Relaxed structures: amorphous Zn0.8Si0.2O1.2 on 4H-SiC

The learned potential PET-MAD made the insulator by melting and quenching. DFT then relaxed each cell, the stacks only partly.

A periodic stack with two interfaces, and hydrogen caps where the channel is cut (C120H24O78Si131Zn44), relaxed in r2SCAN:
397
Lattice="9.2284 5.328 0 -9.2284 5.328 0 0 0 46.1559" pbc="T T T"
Si 1.543 2.616 0.025
Si -1.522 2.668 0.028
Si 0.008 5.309 0.01
Si 0.02 10.616 0.022
Si -6.165 5.267 0.067
Si -3.066 5.319 0.059
C -0.002 1.747 0.635
C -4.604 4.404 0.632
C -1.529 4.431 0.648
C 1.54 4.408 0.617
C 4.611 4.415 0.565
C -6.15 7.062 0.638
C -3.075 7.09 0.646
C 0.011 7.079 0.624
C 3.084 7.078 0.599
C 6.155 7.07 0.562
C -1.543 9.744 0.592
C 1.533 9.719 0.65
Si 0 1.77 2.519
Si -4.612 4.431 2.52
Si -1.534 4.44 2.527
Si 1.539 4.436 2.51
Si 4.615 4.437 2.486
Si -6.151 7.097 2.519
Si -3.076 7.104 2.518
Si 0.003 7.1 2.508
Si 3.078 7.099 2.497
Si 6.15 7.094 2.489
Si -1.542 9.764 2.497
Si 1.535 9.756 2.525
C -1.538 0.888 3.142
C 1.538 0.888 3.142
C -6.152 3.552 3.142
C -3.076 3.552 3.142
C 0 3.552 3.142
C 3.076 3.552 3.142
C 6.152 3.552 3.142
C -4.614 6.216 3.142
C -1.538 6.216 3.142
C 1.538 6.216 3.142
C 4.614 6.216 3.142
C 0 8.88 3.142
Si -1.538 0.888 5.036
Si 1.538 0.888 5.036
Si -6.152 3.552 5.036
Si -3.076 3.552 5.036
Si 0 3.552 5.036
Si 3.076 3.552 5.036
Si 6.152 3.552 5.036
Si -4.614 6.216 5.036
Si -1.538 6.216 5.036
Si 1.538 6.216 5.036
Si 4.614 6.216 5.036
Si 0 8.88 5.036
C -3.076 1.776 5.666
C 0 1.776 5.666
C 3.076 1.776 5.666
C -7.69 4.44 5.666
C -4.614 4.44 5.666
C -1.538 4.44 5.666
C 1.538 4.44 5.666
C 4.614 4.44 5.666
C 7.69 4.44 5.666
C -3.076 7.104 5.666
C 0 7.104 5.666
C 3.076 7.104 5.666
Si -3.076 1.776 7.554
Si 0 1.776 7.554
Si 3.076 1.776 7.554
Si -7.69 4.44 7.554
Si -4.614 4.44 7.554
Si -1.538 4.44 7.554
Si 1.538 4.44 7.554
Si 4.614 4.44 7.554
Si 7.69 4.44 7.554
Si -3.076 7.104 7.554
Si 0 7.104 7.554
Si 3.076 7.104 7.554
C 0 0 8.178
C -4.614 2.664 8.178
C -1.538 2.664 8.178
C 1.538 2.664 8.178
C 4.614 2.664 8.178
C -6.152 5.328 8.178
C -3.076 5.328 8.178
C 0 5.328 8.178
C 3.076 5.328 8.178
C 6.152 5.328 8.178
C -1.538 7.992 8.178
C 1.538 7.992 8.178
Si 0 0 10.071
Si -4.614 2.664 10.071
Si -1.538 2.664 10.071
Si 1.538 2.664 10.071
Si 4.614 2.664 10.071
Si -6.152 5.328 10.071
Si -3.076 5.328 10.071
Si 0 5.328 10.071
Si 3.076 5.328 10.071
Si 6.152 5.328 10.071
Si -1.538 7.992 10.071
Si 1.538 7.992 10.071
C -3.076 1.776 10.702
C 0 1.776 10.702
C 3.076 1.776 10.702
C -7.69 4.44 10.702
C -4.614 4.44 10.702
C -1.538 4.44 10.702
C 1.538 4.44 10.702
C 4.614 4.44 10.702
C 7.69 4.44 10.702
C -3.076 7.104 10.702
C 0 7.104 10.702
C 3.076 7.104 10.702
H -3.076 1.776 11.772
H 0 1.776 11.772
H 3.076 1.776 11.772
H -7.69 4.44 11.772
H -4.614 4.44 11.772
H -1.538 4.44 11.772
H 1.538 4.44 11.772
H 4.614 4.44 11.772
H 7.69 4.44 11.772
H -3.076 7.104 11.772
H 0 7.104 11.772
H 3.076 7.104 11.772
H -3.076 1.776 15.632
H 0 1.776 15.632
H 3.076 1.776 15.632
H -7.69 4.44 15.632
H -4.614 4.44 15.632
H -1.538 4.44 15.632
H 1.538 4.44 15.632
H 4.614 4.44 15.632
H 7.69 4.44 15.632
H -3.076 7.104 15.632
H 0 7.104 15.632
H 3.076 7.104 15.632
C -3.076 1.776 16.702
C 0 1.776 16.702
C 3.076 1.776 16.702
C -7.69 4.44 16.702
C -4.614 4.44 16.702
C -1.538 4.44 16.702
C 1.538 4.44 16.702
C 4.614 4.44 16.702
C 7.69 4.44 16.702
C -3.076 7.104 16.702
C 0 7.104 16.702
C 3.076 7.104 16.702
Si 0 0 17.333
Si -4.614 2.664 17.333
Si -1.538 2.664 17.333
Si 1.538 2.664 17.333
Si 4.614 2.664 17.333
Si -6.152 5.328 17.333
Si -3.076 5.328 17.333
Si 0 5.328 17.333
Si 3.076 5.328 17.333
Si 6.152 5.328 17.333
Si -1.538 7.992 17.333
Si 1.538 7.992 17.333
C 0 0 19.227
C -4.614 2.664 19.227
C -1.538 2.664 19.227
C 1.538 2.664 19.227
C 4.614 2.664 19.227
C -6.152 5.328 19.227
C -3.076 5.328 19.227
C 0 5.328 19.227
C 3.076 5.328 19.227
C 6.152 5.328 19.227
C -1.538 7.992 19.227
C 1.538 7.992 19.227
Si -3.076 1.776 19.85
Si 0 1.776 19.85
Si 3.076 1.776 19.85
Si -7.69 4.44 19.85
Si -4.614 4.44 19.85
Si -1.538 4.44 19.85
Si 1.538 4.44 19.85
Si 4.614 4.44 19.85
Si 7.69 4.44 19.85
Si -3.076 7.104 19.85
Si 0 7.104 19.85
Si 3.076 7.104 19.85
C -3.076 1.776 21.738
C 0 1.776 21.738
C 3.076 1.776 21.738
C -7.69 4.44 21.738
C -4.614 4.44 21.738
C -1.538 4.44 21.738
C 1.538 4.44 21.738
C 4.614 4.44 21.738
C 7.69 4.44 21.738
C -3.076 7.104 21.738
C 0 7.104 21.738
C 3.076 7.104 21.738
Si -1.538 0.888 22.369
Si 1.538 0.888 22.369
Si -6.152 3.552 22.369
Si -3.076 3.552 22.369
Si 0 3.552 22.369
Si 3.076 3.552 22.369
Si 6.152 3.552 22.369
Si -4.614 6.216 22.369
Si -1.538 6.216 22.369
Si 1.538 6.216 22.369
Si 4.614 6.216 22.369
Si 0 8.88 22.369
C -1.538 0.888 24.262
C 1.538 0.888 24.262
C -6.152 3.552 24.262
C -3.076 3.552 24.262
C 0 3.552 24.262
C 3.076 3.552 24.262
C 6.152 3.552 24.262
C -4.614 6.216 24.262
C -1.538 6.216 24.262
C 1.538 6.216 24.262
C 4.614 6.216 24.262
C 0 8.88 24.262
Si -3.069 1.787 24.895
Si 0.003 1.78 24.893
Si -4.613 4.44 24.9
Si -1.542 4.448 24.884
Si 1.533 4.444 24.876
Si 4.609 4.443 24.903
Si 7.693 4.444 24.889
Si -6.142 7.107 24.898
Si -3.082 7.106 24.9
Si 0.002 7.109 24.859
Si 3.07 7.098 24.917
Si 1.534 9.767 24.908
C 0 7.134 26.71
C -3.05 1.819 26.783
C 0.014 1.81 26.789
C 3.101 1.801 26.796
C -4.618 4.447 26.791
C -7.703 4.455 26.82
C -1.547 4.487 26.765
C 1.508 4.461 26.765
C 4.599 4.467 26.805
C 7.689 4.464 26.783
C -3.086 7.13 26.799
C 3.054 7.092 26.851
Si -0.023 5.38 27.343
Si -1.536 8.009 27.338
Si -0.017 0.041 27.433
Si -4.612 2.665 27.421
Si -1.507 2.737 27.407
Si 1.566 2.7 27.355
Si -6.148 5.343 27.404
Si 3.028 5.29 27.443
Si -3.085 5.353 27.436
Si 6.157 5.368 27.37
Si 1.505 8.003 27.435
Si 4.637 2.704 27.474
O 1.737 2.792 29.01
O -1.332 2.954 29.017
O -6.153 5.356 29.041
O 6.149 5.418 28.99
O 0.006 5.593 29.003
O -1.376 7.902 28.979
O 4.598 7.943 29.046
O -0.045 0.165 29.07
O 4.709 2.811 29.112
O 2.903 5.061 29.124
O -3.136 5.329 29.06
O 1.258 7.888 29.097
Si -0.088 7.129 29.667
Zn -4.66 4.404 29.908
Zn 4.622 6.107 29.947
Zn -7.65 6.233 29.908
Si 1.931 4.026 30.237
Zn 7.569 5.457 30.264
Si -1.143 3.165 30.616
Si 4.75 2.995 30.744
Zn -2.474 6.099 30.791
O 0.482 3.342 30.924
O -2.013 1.931 31.227
O 3.11 3.233 31.166
O -0.556 6.995 31.198
O 5.466 4.349 31.297
O 1.757 5.389 31.306
O -1.684 4.46 31.453
O -3.896 7.057 31.486
O 4.137 6.749 31.648
O -7.656 5.553 31.695
O -4.649 4.257 31.788
O -0.976 10.034 31.904
Zn -6.445 4.103 32.12
Zn -3.596 2.696 32.174
Si 2.679 6.445 32.252
O 1.837 7.814 32.389
Zn -0.048 5.04 32.455
Si -8.961 5.421 32.67
Zn 6.492 4.365 32.921
Zn -0.107 7.998 33.041
O -0.06 1.561 33.23
Zn 2.847 3.727 33.202
O 2.813 5.667 33.656
O 0.636 9.721 33.862
O 0.964 3.82 33.967
O -0.251 6.238 33.979
O -3.536 2.966 34.133
O -1.95 8.486 34.204
O 4.001 2.804 34.367
Si 0.29 2.457 34.533
O 6.673 5.874 34.501
Zn -1.971 6.648 34.714
Si -2.595 2.05 35.105
Zn -4.527 4.222 35.091
Zn 1.382 5.64 35.131
O -1.134 2.772 35.244
Zn -6.005 6.727 35.33
O 1.262 1.662 35.544
O -6.177 4.844 35.61
Zn -8.102 4.977 35.645
O -3.419 5.861 35.625
Zn 7.344 4.457 35.677
Zn 4.217 3.868 35.885
O 2.941 5.206 36.394
O -3.219 2.163 36.61
O 0.436 6.482 36.83
O -0.319 9.844 36.845
O 5.712 4.507 36.957
Si -3.802 6.163 37.211
Zn 4.626 6.238 37.16
O -5.059 7.255 37.279
Zn 0.54 8.223 37.541
O -4.196 4.698 37.78
O -2.524 6.886 37.921
Zn 2.085 5.929 38.02
Zn -0.781 5.861 38.246
Zn -2.594 8.828 38.24
Zn -2.874 3.215 38.291
O 3.494 7.263 38.338
Zn -5.829 3.881 38.491
Zn 3.594 2.937 38.823
O 1.485 9.231 38.878
Zn -0.026 10.536 38.906
O -1.496 4.329 39.081
O 3.092 4.653 39.401
O -1.323 9.19 39.482
O 0.758 6.353 39.575
O 5.795 7.277 39.715
O -0.137 1.493 39.856
Zn 4.17 6.171 40.188
O 3.188 1.846 40.314
O -5.321 4.587 40.306
Zn 1.449 4.888 40.519
Zn 1.525 8.019 40.509
Zn -1.799 1.835 40.742
Zn -1.702 4.973 40.815
Zn 1.227 2.006 41.026
Zn -4.278 3.155 41.129
Si -5.723 5.851 41.198
Zn -1.286 8.918 41.336
O 3.188 7.52 41.464
O -2.501 3.444 41.875
O 1.034 3.731 41.877
O 0.425 8.515 42.048
O 4.709 5.582 42.139
O 7.387 5.707 42.146
O -7.139 5.814 42.101
O -1.463 6.094 42.286
O -2.981 8.757 42.258
O -4.6 5.973 42.383
Si 6.026 4.946 42.773
Zn 3.517 6.774 43.264
Zn -3.041 7.119 43.351
Zn -0.09 7.122 43.422
Zn 1.376 9.65 43.381
Zn -1.596 4.422 43.453
Zn 1.534 4.298 43.627
Zn -1.076 1.165 43.688
Zn -4.554 4.443 43.674
Zn -6.162 6.941 43.701
O 6.18 5.269 44.404
O 4.56 8.011 44.447
O 1.593 2.578 44.533
O -1.447 2.769 44.543
O -9.127 5.297 44.537
O 0.021 5.287 44.498
O 2.95 5.334 44.47
O -4.625 7.828 44.504
O -1.545 7.86 44.528
O 1.527 7.94 44.472
O -6.202 5.166 44.571
O -3.05 5.299 44.565
Si 3.061 5.307 46.117
Si 6.151 5.279 46.082
Si -4.612 7.944 46.134
Si -1.534 7.951 46.141
Si 1.541 7.953 46.119
Si 4.611 7.963 46.111

A periodic stack with two interfaces, and hydrogen caps where the channel is cut (C120H24O78Si131Zn44), relaxed in r2SCAN:
397
Lattice="9.2284 5.328 0 -9.2284 5.328 0 0 0 47.0444" pbc="T T T"
Si 6.164 5.342 -0.001
Si -6.161 5.356 -0.004
Si 4.555 7.978 0.019
Si 3.048 5.344 0.065
Si 1.528 8.017 0.074
C -3.112 1.797 0.602
C -0.04 1.781 0.574
C 3.042 1.806 0.597
C -4.617 4.443 0.571
C 1.507 4.441 0.586
C 7.684 4.449 0.632
C -7.689 4.463 0.64
C -1.548 4.465 0.597
C 4.606 4.464 0.609
C -3.108 7.134 0.596
C -0.023 7.13 0.601
C 3.053 7.114 0.697
Si -3.083 1.781 2.507
Si -0.008 1.777 2.488
Si 3.067 1.783 2.498
Si -7.691 4.446 2.52
Si -4.612 4.437 2.497
Si -1.537 4.444 2.493
Si 1.528 4.436 2.495
Si 4.615 4.441 2.509
Si -3.081 7.11 2.497
Si -0.007 7.107 2.502
Si -1.538 9.767 2.511
Si 3.075 7.107 2.551
C -1.538 0.888 3.142
C 1.538 0.888 3.142
C -6.152 3.552 3.142
C -3.076 3.552 3.142
C 0 3.552 3.142
C 3.076 3.552 3.142
C 6.152 3.552 3.142
C -4.614 6.216 3.142
C -1.538 6.216 3.142
C 1.538 6.216 3.142
C 4.614 6.216 3.142
C 0 8.88 3.142
Si -1.538 0.888 5.036
Si 1.538 0.888 5.036
Si -6.152 3.552 5.036
Si -3.076 3.552 5.036
Si 0 3.552 5.036
Si 3.076 3.552 5.036
Si 6.152 3.552 5.036
Si -4.614 6.216 5.036
Si -1.538 6.216 5.036
Si 1.538 6.216 5.036
Si 4.614 6.216 5.036
Si 0 8.88 5.036
C -3.076 1.776 5.666
C 0 1.776 5.666
C 3.076 1.776 5.666
C -7.69 4.44 5.666
C -4.614 4.44 5.666
C -1.538 4.44 5.666
C 1.538 4.44 5.666
C 4.614 4.44 5.666
C 7.69 4.44 5.666
C -3.076 7.104 5.666
C 0 7.104 5.666
C 3.076 7.104 5.666
Si -3.076 1.776 7.554
Si 0 1.776 7.554
Si 3.076 1.776 7.554
Si -7.69 4.44 7.554
Si -4.614 4.44 7.554
Si -1.538 4.44 7.554
Si 1.538 4.44 7.554
Si 4.614 4.44 7.554
Si 7.69 4.44 7.554
Si -3.076 7.104 7.554
Si 0 7.104 7.554
Si 3.076 7.104 7.554
C 0 0 8.178
C -4.614 2.664 8.178
C -1.538 2.664 8.178
C 1.538 2.664 8.178
C 4.614 2.664 8.178
C -6.152 5.328 8.178
C -3.076 5.328 8.178
C 0 5.328 8.178
C 3.076 5.328 8.178
C 6.152 5.328 8.178
C -1.538 7.992 8.178
C 1.538 7.992 8.178
Si 0 0 10.071
Si -4.614 2.664 10.071
Si -1.538 2.664 10.071
Si 1.538 2.664 10.071
Si 4.614 2.664 10.071
Si -6.152 5.328 10.071
Si -3.076 5.328 10.071
Si 0 5.328 10.071
Si 3.076 5.328 10.071
Si 6.152 5.328 10.071
Si -1.538 7.992 10.071
Si 1.538 7.992 10.071
C -3.076 1.776 10.702
C 0 1.776 10.702
C 3.076 1.776 10.702
C -7.69 4.44 10.702
C -4.614 4.44 10.702
C -1.538 4.44 10.702
C 1.538 4.44 10.702
C 4.614 4.44 10.702
C 7.69 4.44 10.702
C -3.076 7.104 10.702
C 0 7.104 10.702
C 3.076 7.104 10.702
H -3.076 1.776 11.772
H 0 1.776 11.772
H 3.076 1.776 11.772
H -7.69 4.44 11.772
H -4.614 4.44 11.772
H -1.538 4.44 11.772
H 1.538 4.44 11.772
H 4.614 4.44 11.772
H 7.69 4.44 11.772
H -3.076 7.104 11.772
H 0 7.104 11.772
H 3.076 7.104 11.772
H -3.076 1.776 15.632
H 0 1.776 15.632
H 3.076 1.776 15.632
H -7.69 4.44 15.632
H -4.614 4.44 15.632
H -1.538 4.44 15.632
H 1.538 4.44 15.632
H 4.614 4.44 15.632
H 7.69 4.44 15.632
H -3.076 7.104 15.632
H 0 7.104 15.632
H 3.076 7.104 15.632
C -3.076 1.776 16.702
C 0 1.776 16.702
C 3.076 1.776 16.702
C -7.69 4.44 16.702
C -4.614 4.44 16.702
C -1.538 4.44 16.702
C 1.538 4.44 16.702
C 4.614 4.44 16.702
C 7.69 4.44 16.702
C -3.076 7.104 16.702
C 0 7.104 16.702
C 3.076 7.104 16.702
Si 0 0 17.333
Si -4.614 2.664 17.333
Si -1.538 2.664 17.333
Si 1.538 2.664 17.333
Si 4.614 2.664 17.333
Si -6.152 5.328 17.333
Si -3.076 5.328 17.333
Si 0 5.328 17.333
Si 3.076 5.328 17.333
Si 6.152 5.328 17.333
Si -1.538 7.992 17.333
Si 1.538 7.992 17.333
C 0 0 19.227
C -4.614 2.664 19.227
C -1.538 2.664 19.227
C 1.538 2.664 19.227
C 4.614 2.664 19.227
C -6.152 5.328 19.227
C -3.076 5.328 19.227
C 0 5.328 19.227
C 3.076 5.328 19.227
C 6.152 5.328 19.227
C -1.538 7.992 19.227
C 1.538 7.992 19.227
Si -3.076 1.776 19.85
Si 0 1.776 19.85
Si 3.076 1.776 19.85
Si -7.69 4.44 19.85
Si -4.614 4.44 19.85
Si -1.538 4.44 19.85
Si 1.538 4.44 19.85
Si 4.614 4.44 19.85
Si 7.69 4.44 19.85
Si -3.076 7.104 19.85
Si 0 7.104 19.85
Si 3.076 7.104 19.85
C -3.076 1.776 21.738
C 0 1.776 21.738
C 3.076 1.776 21.738
C -7.69 4.44 21.738
C -4.614 4.44 21.738
C -1.538 4.44 21.738
C 1.538 4.44 21.738
C 4.614 4.44 21.738
C 7.69 4.44 21.738
C -3.076 7.104 21.738
C 0 7.104 21.738
C 3.076 7.104 21.738
Si -1.538 0.888 22.369
Si 1.538 0.888 22.369
Si -6.152 3.552 22.369
Si -3.076 3.552 22.369
Si 0 3.552 22.369
Si 3.076 3.552 22.369
Si 6.152 3.552 22.369
Si -4.614 6.216 22.369
Si -1.538 6.216 22.369
Si 1.538 6.216 22.369
Si 4.614 6.216 22.369
Si 0 8.88 22.369
C -1.538 0.888 24.262
C 1.538 0.888 24.262
C -6.152 3.552 24.262
C -3.076 3.552 24.262
C 0 3.552 24.262
C 3.076 3.552 24.262
C 6.152 3.552 24.262
C -4.614 6.216 24.262
C -1.538 6.216 24.262
C 1.538 6.216 24.262
C 4.614 6.216 24.262
C 0 8.88 24.262
Si 0.003 1.77 24.905
Si -7.683 4.437 24.9
Si -4.611 4.439 24.903
Si -1.537 4.432 24.905
Si 1.536 4.434 24.902
Si 4.615 4.436 24.892
Si -6.151 7.099 24.903
Si -3.076 7.103 24.855
Si 0.004 7.106 24.889
Si 3.085 7.099 24.915
Si 6.159 7.098 24.909
Si -1.539 9.762 24.891
C -3.069 7.093 26.708
C 0.023 1.739 26.808
C -7.661 4.424 26.794
C -4.585 4.436 26.807
C -1.523 4.417 26.82
C 1.536 4.417 26.801
C 4.62 4.412 26.785
C -6.134 7.082 26.823
C 0.018 7.107 26.773
C 3.115 7.084 26.826
C 6.185 7.073 26.805
C -1.538 9.733 26.787
Si 1.552 2.629 27.434
Si -4.556 2.656 27.45
Si 0.002 5.346 27.405
Si 3.085 5.293 27.429
Si 6.154 5.286 27.421
Si -3.039 5.353 27.373
Si -1.546 7.946 27.362
Si -4.581 7.963 27.367
Si 1.573 7.975 27.43
Si 0.004 10.596 27.398
Si -1.502 2.627 27.471
Si -6.125 5.299 27.453
O 0.021 5.446 29.037
O -3.027 5.615 29.031
O -1.733 7.79 29.011
O -0.033 10.479 29.048
O -1.42 2.531 29.114
O 1.559 2.588 29.118
O -4.357 2.754 29.072
O 3.049 5.139 29.063
O 6.107 5.207 29.069
O -6.081 5.265 29.121
O -4.432 7.88 29.051
O 1.58 8.013 29.057
Zn 1.408 4.369 29.855
Si -3.156 7.14 29.914
Zn -4.411 4.446 30.046
Zn 0.012 1.517 30.138
Zn 6.28 6.969 30.062
Zn 1.551 9.704 30.128
Zn 4.55 4.673 30.218
Zn 0.426 6.93 30.256
Zn -1.36 9.53 30.427
Zn -6.033 7.017 30.596
O -4.123 6.233 31.081
O -2.675 8.226 31.11
O -7.646 6.093 31.25
O 7.71 6.033 31.273
O 0.303 8.546 31.34
O 4.773 6.323 31.388
O 3.844 3.409 31.603
O 0.955 5.212 31.554
O -3.905 3.586 31.82
Si 4.595 7.561 32.404
Zn 2.493 4.383 32.489
Zn -3.743 8.261 32.723
Zn -0.115 4.272 32.825
Zn -3.468 5.208 32.912
O 3.096 7.888 32.932
Zn 7.026 5.785 33.012
Zn 1.018 0.893 33.083
Zn 1.067 8.377 33.061
O 1.211 2.896 33.278
O 5.51 7.076 33.741
O -1.548 4.643 33.917
O -3.239 6.874 33.99
O -0.702 1.037 34.129
O 6.141 4.354 34.1
O -7.62 4.674 34.192
O 2.653 5.047 34.292
Zn 4.536 5.426 34.437
Zn -5.853 3.86 34.462
Zn -1.388 6.557 34.657
O 0.314 7.437 34.725
Zn -2.631 3.169 34.775
O -4.09 4.44 34.753
Zn 1.794 3.15 35.031
Zn 1.942 6.463 35.395
Si -0.63 1.067 35.739
Zn -3.9 6.213 35.791
Zn -2.373 9.027 35.798
Zn 1.006 9.132 35.939
O 2.774 8.097 36.027
O -1.973 1.917 36.217
O 0.773 1.72 36.255
O 3.162 2.947 36.339
O 4.353 5.378 36.392
O -0.736 10.189 36.393
O -2.279 7.28 36.593
Si 3.268 4.379 37.096
O 1.805 5.137 37.093
O -5.131 5.607 37.08
Zn -6.814 6.381 37.06
Zn 5.736 6.44 37.178
Zn -5.376 3.73 37.392
O -7.418 4.402 37.93
O 6.348 4.697 38.062
O -4.065 2.496 38.405
Zn -1.807 7.301 38.533
O 3.78 4.076 38.611
Zn 8.266 5.014 38.554
Zn 0.876 5.874 38.582
O -0.251 8.594 39.008
Si 5.288 4.231 39.233
O 2.122 7.3 39.17
Si 1.363 8.778 39.184
O -0.836 5.776 39.289
Zn -2.314 2.397 39.374
O -0.956 1.145 39.768
O -3.353 8.155 39.828
Zn 3.962 7.036 39.864
O 5.101 5.465 40.288
O -5.32 5.742 40.606
O 1.804 9.461 40.596
O -2.352 3.705 40.768
Zn -1.239 5.33 41.1
O -4.945 3.199 41.208
Zn -4.216 7.084 41.205
Si -6.027 4.53 41.36
Zn -0.454 0.75 41.638
Si -3.414 3.254 41.929
Zn 6.018 5.175 42.018
O -3.097 1.789 42.526
O 7.801 4.686 42.481
O -1.042 6.12 42.765
O -6.261 4.673 42.933
O 0.735 1.294 43.052
O -3.28 4.297 43.118
O -4.009 7.139 43.129
O 2.831 2.822 43.241
O 0.355 3.89 43.152
O 4.863 4.45 43.272
O 2.428 6.792 43.272
Zn 0.781 5.829 43.523
Si 1.279 2.687 43.702
Si 4.333 3.075 43.801
Zn -2.236 6.854 44.088
Zn -1.394 4.309 44.233
Zn -7.667 5.16 44.2
Zn -4.678 5.199 44.158
Zn 7.733 4.5 44.373
Zn 6.082 7.046 44.468
Si 2.886 7.02 44.775
O 1.359 2.628 45.339
O -0.106 5.423 45.347
O 4.338 7.772 45.313
O -1.746 2.745 45.358
O 4.485 2.78 45.389
O -6.137 5.375 45.417
O -3.05 5.45 45.367
O 6.297 5.406 45.419
O -1.615 8.117 45.362
O 0.052 10.478 45.398
O 2.991 5.544 45.477
O 1.736 7.961 45.477
Si -1.582 2.694 47.001
Si 1.484 2.668 46.978
Si 4.572 2.701 47.022
Si -3.076 5.367 47.009
Si -0.022 5.364 46.972
Si -1.566 8.023 47.006
Si -0.004 10.641 47.026
